Relaxed surfaces of Mn2Ga3 (P4/m)

Miller indices refer to the conventional cell with roughly a = 6.1 Å, c = 3.8 Å. A slab's termination, or an adsorbate's site, needn't be the most stable one. Unless it was free, the lattice is the bulk crystal's, which may come from another functional.

A (001) slab with Ga30 beyond the crystal's formula (Ga54Mn16), relaxed in r2SCAN:
70
Lattice="6.2018 0 0 0 12.4035 0 0 0 25.5285" pbc="T T F"
Ga 3.097 0.007 6.58
Ga 1.916 2.46 6.63
Ga 4.276 3.752 6.63
Ga 3.103 6.204 6.581
Ga 1.92 8.657 6.633
Ga 4.272 9.956 6.633
Ga 5.593 1.276 6.67
Ga 0.601 4.944 6.669
Ga 5.595 7.481 6.67
Ga 0.599 11.142 6.669
Ga 4.272 0.655 8.98
Ga 0.662 1.928 8.992
Ga 5.539 4.277 8.991
Ga 1.929 5.549 8.98
Ga 4.273 6.857 8.98
Ga 0.662 8.13 8.993
Ga 5.539 10.478 8.992
Ga 1.928 11.749 8.979
Ga 3.1 3.101 9.121
Ga 3.1 9.303 9.123
Ga -0.001 0.001 10.812
Ga 0 6.202 10.813
Mn 2.375 1.212 10.923
Mn 4.984 2.38 10.92
Mn 1.217 3.823 10.92
Mn 3.827 4.99 10.923
Mn 2.376 7.414 10.923
Mn 4.985 8.582 10.92
Mn 1.216 10.025 10.921
Mn 3.826 11.191 10.923
Ga 4.269 0.651 12.764
Ga 0.641 1.931 12.764
Ga 3.101 3.101 12.764
Ga 5.561 4.27 12.764
Ga 1.933 5.55 12.764
Ga 4.269 6.853 12.764
Ga 0.642 8.133 12.764
Ga 3.101 9.302 12.764
Ga 5.56 10.472 12.764
Ga 1.933 11.752 12.764
Mn 2.375 1.212 14.606
Mn 4.985 2.378 14.608
Mn 1.218 3.822 14.609
Mn 3.827 4.989 14.606
Mn 2.376 7.413 14.605
Mn 4.986 8.58 14.608
Mn 1.217 10.023 14.608
Mn 3.826 11.191 14.605
Ga 0 -0.001 14.716
Ga 0.001 6.201 14.716
Ga 3.102 3.1 16.407
Ga 3.102 9.302 16.405
Ga 4.272 0.653 16.548
Ga 0.663 1.925 16.537
Ga 5.54 4.274 16.537
Ga 1.93 5.547 16.548
Ga 4.274 6.856 16.549
Ga 0.663 8.127 16.537
Ga 5.54 10.475 16.536
Ga 1.929 11.747 16.549
Ga 5.601 1.258 18.859
Ga 1.924 2.451 18.898
Ga 4.284 3.743 18.898
Ga 0.609 4.928 18.859
Ga 3.106 6.197 18.948
Ga 5.603 7.464 18.859
Ga 1.928 8.649 18.896
Ga 4.28 9.948 18.896
Ga 0.608 11.124 18.859
Ga 3.1 12.402 18.948

A (001) slab with Ga12 beyond the crystal's formula (Ga27Mn10), relaxed in r2SCAN:
37
Lattice="6.2018 0 0 0 6.2018 0 0 0 29.2779" pbc="T T F"
Ga 3.815 0.214 8.295
Ga 3.256 2.728 8.304
Ga 5.327 4.456 8.252
Ga 1.278 6.113 8.268
Ga 5.963 1.913 8.351
Mn 1.242 3.793 9.367
Ga 4.329 0.737 10.816
Ga 0.644 1.851 10.909
Ga 5.487 4.277 10.914
Ga 2.02 5.676 10.861
Ga 3.089 3.112 11.027
Ga 6.186 0.011 12.716
Mn 1.203 3.834 12.725
Mn 2.367 1.195 12.812
Mn 4.953 2.38 12.798
Mn 3.843 5.001 12.803
Ga 4.266 0.665 14.641
Ga 0.638 1.952 14.624
Ga 3.1 3.1 14.636
Ga 5.561 4.247 14.648
Ga 1.933 5.534 14.631
Mn 2.356 1.198 16.469
Mn 4.996 2.365 16.545
Mn 1.247 3.819 16.474
Mn 3.832 5.004 16.46
Ga 0.013 6.187 16.556
Ga 3.11 3.087 18.244
Ga 4.179 0.523 18.41
Ga 0.712 1.922 18.358
Ga 5.555 4.348 18.362
Ga 1.87 5.462 18.455
Mn 4.957 2.406 19.905
Ga 0.236 4.286 20.92
Ga 4.922 0.085 21.002
Ga 0.872 1.743 21.02
Ga 2.943 3.471 20.967
Ga 2.384 5.985 20.976

A (001) slab with Ga34 beyond the crystal's formula (Ga58Mn16, net moment 0.3 μB), relaxed in r2SCAN:
74
Lattice="8.7706 0 0 0 8.7706 0 0 0 29.2779" pbc="T T F"
Ga 7.943 6.786 6.539
Ga 5.486 6.55 7.33
Ga 0.848 5.601 8.224
Ga 3.34 5.6 8.337
Ga 6.689 8.646 8.322
Ga 2.145 1.325 8.372
Ga 7.074 4.844 8.437
Ga 6.423 2.333 8.474
Ga 3.976 3.148 8.603
Ga 0.442 8.203 8.627
Ga 4.026 8.353 8.637
Ga 0.253 3.017 8.653
Ga 2.638 3.501 10.845
Ga 6.312 5.38 10.839
Ga 3.606 6.335 10.803
Ga 7.027 7.953 10.84
Ga 1.894 0.91 10.926
Ga 7.878 1.963 10.869
Ga 5.336 2.596 10.911
Ga 0.983 6.98 10.859
Ga 0.098 4.481 11.003
Ga 4.465 0.07 11.141
Ga 0.047 0.075 12.673
Ga 4.468 4.445 12.652
Mn 6.314 0.878 12.83
Mn 0.895 2.611 12.795
Mn 6.992 3.643 12.827
Mn 1.949 5.257 12.761
Mn 8.021 6.308 12.778
Mn 5.292 6.951 12.782
Mn 2.581 7.984 12.817
Mn 3.635 1.901 12.858
Ga 4.457 0.052 14.645
Ga 1.882 0.971 14.647
Ga 7.952 1.878 14.649
Ga 2.626 3.541 14.644
Ga 0.081 4.435 14.636
Ga 6.279 5.351 14.634
Ga 3.555 6.27 14.634
Ga 0.981 7.002 14.637
Ga 7.024 7.914 14.648
Ga 5.37 2.617 14.652
Mn 8.031 6.248 16.438
Mn 6.313 0.882 16.503
Mn 3.627 1.928 16.498
Mn 0.901 2.577 16.521
Mn 6.967 3.601 16.474
Mn 1.934 5.272 16.466
Mn 5.286 6.99 16.482
Mn 2.613 8.039 16.476
Ga 0.086 0.055 16.611
Ga 4.437 4.466 16.608
Ga 0.107 4.421 18.219
Ga 4.483 0.07 18.293
Ga 1.935 0.991 18.427
Ga 7.943 1.926 18.444
Ga 5.323 2.595 18.434
Ga 6.311 5.313 18.372
Ga 3.472 6.348 18.417
Ga 0.922 6.956 18.377
Ga 7.028 7.911 18.369
Ga 2.649 3.578 18.454
Ga 4.529 3.843 20.588
Ga 8.117 3.892 20.697
Ga 4.389 7.402 20.708
Ga 8.104 7.445 20.666
Ga 1.314 0.439 20.835
Ga 5.151 1.075 20.837
Ga 1.938 6.705 20.83
Ga 6.288 5.657 20.941
Ga 7.622 1.311 20.969
Ga 1.891 4.246 20.982
Ga 2.998 2.031 21.827
Ga 0.594 2.484 22.729

A (001) slab with Ga5 beyond the crystal's formula (Ga23Mn12, net moment 16 μB), relaxed in r2SCAN:
35
Lattice="6.2018 0 0 0 6.2018 0 0 0 25.5285" pbc="T T F"
Ga 4.307 0.64 6.981
Ga 0.64 1.895 6.981
Ga 5.562 4.307 6.981
Ga 1.895 5.562 6.981
Ga 3.101 3.101 7.249
Ga 0 0 8.927
Mn 2.374 1.211 8.998
Mn 4.991 2.374 8.998
Mn 1.211 3.827 8.998
Mn 3.827 4.991 8.998
Ga 4.26 0.652 10.88
Ga 0.652 1.942 10.88
Ga 3.101 3.101 10.893
Ga 5.55 4.26 10.88
Ga 1.942 5.55 10.88
Ga 0 0 12.764
Mn 2.359 1.219 12.764
Mn 4.983 2.359 12.764
Mn 1.219 3.843 12.764
Mn 3.843 4.983 12.764
Ga 4.26 0.652 14.649
Ga 0.652 1.942 14.649
Ga 3.101 3.101 14.636
Ga 5.55 4.26 14.649
Ga 1.942 5.55 14.649
Mn 2.374 1.211 16.531
Mn 4.991 2.374 16.531
Mn 1.211 3.827 16.531
Mn 3.827 4.991 16.531
Ga 0 0 16.601
Ga 3.101 3.101 18.279
Ga 4.307 0.64 18.547
Ga 0.64 1.895 18.547
Ga 5.562 4.307 18.547
Ga 1.895 5.562 18.547

A (001) slab with Ga8 beyond the crystal's formula (Ga44Mn24, net moment 28 μB), relaxed in r2SCAN:
68
Lattice="6.2018 0 0 0 12.4035 0 0 0 25.5285" pbc="T T F"
Ga 4.326 0.605 7.007
Ga 0.613 1.866 7.007
Ga 5.589 10.538 7.007
Ga 1.875 11.799 7.007
Ga 3.096 2.978 7.299
Ga 5.527 4.23 7.322
Ga 0.675 8.174 7.322
Ga 3.106 9.425 7.299
Ga 1.483 5.697 7.649
Ga 4.719 6.707 7.649
Ga 0 0 8.988
Mn 1.221 3.613 9.046
Mn 3.635 4.871 9.011
Mn 2.566 7.532 9.011
Mn 4.981 8.791 9.046
Mn 2.371 1.15 9.082
Mn 4.965 2.301 9.102
Mn 1.236 10.103 9.102
Mn 3.83 11.253 9.082
Ga 5.562 4.313 10.749
Ga 0.64 8.091 10.749
Ga 1.852 5.578 10.75
Ga 4.349 6.825 10.75
Ga 3.1 3.071 10.937
Ga 3.102 9.332 10.937
Ga 4.258 0.633 10.982
Ga 0.639 1.905 10.966
Ga 5.563 10.498 10.966
Ga 1.944 11.771 10.982
Mn 1.219 3.834 12.738
Mn 3.841 4.994 12.664
Ga 0 6.202 12.666
Mn 2.361 7.41 12.664
Mn 4.983 8.57 12.738
Mn 4.983 2.368 12.791
Mn 1.219 10.035 12.791
Ga 0 0 12.863
Mn 2.361 1.208 12.865
Mn 3.841 11.195 12.865
Ga 1.944 5.569 14.546
Ga 4.258 6.835 14.546
Ga 3.102 3.13 14.592
Ga 5.563 4.297 14.563
Ga 0.639 8.107 14.563
Ga 3.1 9.273 14.592
Ga 4.349 0.624 14.778
Ga 0.64 1.889 14.78
Ga 5.562 10.514 14.78
Ga 1.852 11.78 14.778
Mn 1.236 3.901 16.427
Mn 3.83 5.052 16.447
Mn 2.371 7.352 16.447
Mn 4.965 8.502 16.427
Mn 2.566 1.331 16.517
Mn 4.981 2.589 16.483
Ga 0 6.202 16.54
Mn 1.221 9.814 16.483
Mn 3.635 11.073 16.517
Ga 4.719 0.505 17.88
Ga 1.483 11.898 17.88
Ga 0.675 1.972 18.206
Ga 3.106 3.224 18.229
Ga 3.096 9.18 18.229
Ga 5.527 10.432 18.206
Ga 5.589 4.336 18.521
Ga 1.875 5.597 18.522
Ga 4.326 6.806 18.522
Ga 0.613 8.068 18.521

A (001) slab with Ga8 beyond the crystal's formula (Ga44Mn24, net moment 29.4 μB), relaxed in r2SCAN:
68
Lattice="8.7706 0 0 0 8.7706 0 0 0 25.5285" pbc="T T F"
Ga 1.819 0.884 6.968
Ga 7.887 1.819 6.968
Ga 0.884 6.951 6.968
Ga 6.951 7.887 6.968
Ga 4.385 0 7.265
Ga 0 4.385 7.265
Ga 5.257 2.732 7.404
Ga 2.732 3.513 7.404
Ga 6.039 5.257 7.404
Ga 3.513 6.039 7.404
Ga 0 0 8.879
Mn 6.269 0.857 9.017
Mn 0.857 2.502 9.017
Mn 7.913 6.269 9.017
Mn 2.502 7.913 9.017
Mn 3.548 1.691 9.084
Mn 7.08 3.548 9.084
Mn 1.691 5.222 9.084
Mn 5.222 7.08 9.084
Ga 5.282 2.615 10.791
Ga 2.615 3.488 10.791
Ga 6.156 5.282 10.791
Ga 3.488 6.156 10.791
Ga 4.385 0 10.946
Ga 1.796 0.898 10.92
Ga 7.872 1.796 10.92
Ga 0 4.385 10.946
Ga 0.898 6.975 10.92
Ga 6.975 7.872 10.92
Mn 3.575 1.858 12.732
Mn 6.913 3.575 12.732
Ga 4.385 4.385 12.705
Mn 1.858 5.196 12.732
Mn 5.196 6.913 12.732
Ga 0 0 12.824
Mn 6.243 0.811 12.797
Mn 0.811 2.527 12.797
Mn 7.96 6.243 12.797
Mn 2.527 7.96 12.797
Ga 4.385 0 14.583
Ga 5.284 2.589 14.608
Ga 2.589 3.487 14.608
Ga 0 4.385 14.583
Ga 6.181 5.284 14.608
Ga 3.487 6.181 14.608
Ga 1.771 0.897 14.738
Ga 7.874 1.771 14.738
Ga 0.897 7 14.738
Ga 7 7.874 14.738
Mn 6.076 0.837 16.444
Mn 0.837 2.695 16.444
Mn 7.934 6.076 16.444
Mn 2.695 7.934 16.444
Mn 3.528 1.884 16.512
Mn 6.887 3.528 16.512
Mn 1.884 5.243 16.512
Mn 5.243 6.887 16.512
Ga 4.385 4.385 16.65
Ga 1.653 0.872 18.125
Ga 7.899 1.653 18.125
Ga 0.872 7.117 18.125
Ga 7.117 7.899 18.125
Ga 4.385 0 18.263
Ga 0 4.385 18.263
Ga 5.269 2.566 18.561
Ga 2.566 3.502 18.561
Ga 6.205 5.269 18.561
Ga 3.502 6.205 18.561

A (001) slab with Ga23 beyond the crystal's formula (Ga56Mn22), relaxed in r2SCAN:
78
Lattice="8.7706 0 0 0 8.7706 0 0 0 29.2779" pbc="T T F"
Ga 7.255 5.742 6.466
Ga 0.206 4.404 7.681
Ga 6.544 7.875 7.826
Ga 7.2 1.543 8.019
Ga 4.94 2.879 8.133
Ga 2.668 3.968 8.247
Ga 2.879 1.199 8.332
Ga 5.389 5.48 8.35
Ga 1.799 6.474 8.36
Ga 4.017 7.731 8.476
Ga 0.321 8.619 8.746
Mn 0.734 2.354 9.139
Mn 7.067 3.687 9.289
Mn 8.082 6.294 9.296
Ga 3.541 6.165 10.734
Ga 5.219 2.556 10.805
Ga 2.563 3.487 10.829
Ga 6.89 7.969 10.781
Ga 1.81 0.869 10.935
Ga 7.786 1.773 10.923
Ga 6.189 5.394 10.941
Ga 0.055 4.402 11.006
Ga 1.028 6.931 10.984
Ga 4.336 8.753 10.952
Mn 6.22 0.787 12.749
Mn 6.896 3.56 12.742
Ga 4.366 4.384 12.699
Mn 3.579 1.852 12.762
Mn 0.831 2.572 12.761
Mn 1.881 5.212 12.814
Mn 7.948 6.233 12.777
Mn 5.172 6.915 12.785
Mn 2.521 7.965 12.81
Ga 8.749 8.767 12.752
Ga 4.383 0.003 14.637
Ga 1.837 0.94 14.64
Ga 7.865 1.844 14.613
Ga 5.305 2.544 14.613
Ga 2.556 3.488 14.641
Ga 8.768 4.388 14.637
Ga 6.21 5.289 14.633
Ga 6.929 7.836 14.634
Ga 3.461 6.232 14.661
Ga 0.901 6.932 14.661
Ga 0.017 0.01 16.522
Mn 6.245 0.811 16.464
Mn 3.594 1.861 16.489
Mn 0.817 2.543 16.497
Mn 6.885 3.564 16.46
Mn 1.87 5.217 16.532
Mn 7.935 6.205 16.513
Mn 5.187 6.925 16.512
Mn 2.546 7.99 16.525
Ga 4.4 4.392 16.575
Ga 4.43 0.024 18.322
Ga 7.738 1.846 18.291
Ga 2.576 3.382 18.332
Ga 8.711 4.375 18.268
Ga 6.956 7.908 18.339
Ga 6.203 5.29 18.445
Ga 0.98 7.003 18.351
Ga 1.877 0.807 18.493
Ga 5.224 2.612 18.54
Ga 3.547 6.22 18.469
Mn 0.685 2.482 19.978
Mn 1.699 5.09 19.985
Mn 8.032 6.422 20.135
Ga 8.446 0.157 20.528
Ga 4.75 1.045 20.799
Ga 6.968 2.302 20.915
Ga 3.379 3.297 20.922
Ga 5.887 7.576 20.941
Ga 6.099 4.808 21.026
Ga 3.826 5.898 21.14
Ga 1.566 7.233 21.255
Ga 2.223 0.901 21.447
Ga 8.56 4.372 21.592
Ga 1.512 3.034 22.806

A (001) slab with Ga22 beyond the crystal's formula (Ga46Mn16), relaxed in r2SCAN:
62
Lattice="6.2018 0 0 0 12.4035 0 0 0 29.2779" pbc="T T F"
Ga 4.934 8.475 8.613
Ga 1.312 10.167 8.611
Ga 2.311 7.538 8.832
Ga 3.93 11.102 8.832
Ga 0.016 0.122 8.871
Ga 0.021 6.114 8.869
Ga 0.716 1.981 10.61
Ga 5.521 4.255 10.61
Ga 4.232 0.713 10.763
Ga 2.004 5.522 10.763
Ga 3.118 3.118 10.913
Ga 4.257 6.883 10.854
Ga 0.649 8.177 10.905
Ga 5.588 10.461 10.905
Ga 1.98 11.755 10.854
Ga 3.118 9.319 11.08
Ga 0.007 0.058 12.614
Ga 0.027 6.177 12.615
Mn 2.395 1.223 12.743
Mn 5.008 2.404 12.701
Mn 1.228 3.831 12.701
Mn 3.841 5.012 12.742
Mn 2.393 7.443 12.83
Mn 5.021 8.586 12.847
Mn 1.215 10.052 12.847
Mn 3.844 11.195 12.83
Ga 4.302 0.661 14.619
Ga 0.661 1.94 14.581
Ga 3.118 3.118 14.572
Ga 5.576 4.296 14.581
Ga 1.935 5.574 14.619
Ga 4.301 6.863 14.649
Ga 1.935 11.776 14.649
Ga 0.66 8.141 14.687
Ga 3.118 9.319 14.696
Ga 5.576 10.497 14.687
Mn 2.393 1.241 16.437
Mn 5.021 2.385 16.42
Mn 1.215 3.85 16.421
Mn 3.844 4.994 16.438
Mn 2.395 7.424 16.526
Mn 3.841 11.214 16.524
Mn 5.008 8.606 16.567
Mn 1.228 10.032 16.566
Ga 0.007 6.259 16.653
Ga 0.027 12.379 16.653
Ga 3.118 3.117 18.187
Ga 4.257 0.681 18.414
Ga 0.648 1.975 18.362
Ga 5.587 4.259 18.362
Ga 1.979 5.553 18.414
Ga 3.118 9.319 18.355
Ga 4.232 6.915 18.505
Ga 2.004 11.724 18.505
Ga 0.716 8.182 18.659
Ga 5.521 10.455 18.657
Ga 2.307 1.334 20.436
Ga 3.925 4.897 20.435
Ga 0.013 6.322 20.398
Ga 0.019 12.313 20.397
Ga 4.926 2.268 20.658
Ga 1.303 3.96 20.654

A (001) slab with Ga28 beyond the crystal's formula (Ga58Mn20), relaxed in r2SCAN:
78
Lattice="8.7706 0 0 0 8.7706 0 0 0 29.2779" pbc="T T F"
Ga 7.992 8.344 6.474
Ga 6.824 6.078 7.102
Ga 7.833 1.954 7.412
Ga 0.834 6.827 7.753
Ga 8.616 4.388 7.985
Ga 3.198 3.148 8.249
Ga 3.377 6.985 8.216
Ga 5.588 2.258 8.389
Ga 5.966 8.283 8.43
Ga 4.99 5.002 8.522
Ga 3.476 0.64 8.63
Ga 8.721 0.085 9.119
Mn 0.95 2.497 9.274
Mn 1.976 5.086 9.255
Ga 7.739 1.885 10.831
Ga 6.238 5.291 10.77
Ga 0.9 6.951 10.756
Ga 1.94 0.783 10.887
Ga 5.243 2.554 10.92
Ga 8.756 4.385 10.909
Ga 3.549 6.226 10.904
Ga 6.928 7.86 10.853
Ga 2.67 3.393 11.002
Ga 4.416 8.744 11.098
Mn 0.835 2.51 12.717
Ga 4.452 4.398 12.739
Mn 1.825 5.199 12.734
Mn 7.943 6.232 12.693
Ga 8.746 8.759 12.719
Mn 6.264 0.839 12.811
Mn 6.97 3.587 12.752
Mn 5.191 6.92 12.807
Mn 2.472 7.942 12.834
Mn 3.589 1.851 12.883
Ga 4.388 0.003 14.637
Ga 7.923 1.863 14.639
Ga 2.526 3.495 14.64
Ga 0.002 4.389 14.637
Ga 6.249 5.282 14.633
Ga 3.415 6.206 14.623
Ga 0.852 6.914 14.635
Ga 6.958 7.836 14.621
Ga 1.816 0.941 14.652
Ga 5.36 2.571 14.65
Mn 6.304 0.835 16.44
Mn 5.186 6.925 16.389
Mn 3.584 1.857 16.466
Mn 6.948 3.579 16.54
Ga 4.323 4.378 16.534
Mn 1.805 5.19 16.522
Mn 2.511 7.938 16.462
Ga 0.029 0.019 16.555
Mn 0.831 2.546 16.58
Mn 7.94 6.267 16.558
Ga 4.359 0.033 18.174
Ga 6.105 5.385 18.272
Ga 1.846 0.918 18.419
Ga 5.226 2.551 18.371
Ga 0.02 4.391 18.364
Ga 3.531 6.224 18.352
Ga 1.037 6.892 18.441
Ga 6.834 7.995 18.389
Ga 7.874 1.827 18.519
Ga 2.537 3.486 18.504
Mn 6.797 3.692 20.02
Mn 7.828 6.279 19.998
Ga 0.054 8.692 20.155
Ga 5.291 8.14 20.643
Ga 3.795 3.776 20.747
Ga 2.804 0.49 20.84
Ga 3.187 6.516 20.886
Ga 5.581 5.634 21.026
Ga 5.403 1.792 21.064
Ga 0.162 4.389 21.287
Ga 7.945 1.951 21.52
Ga 0.942 6.824 21.863
Ga 1.959 2.698 22.161
Ga 0.785 0.436 22.801
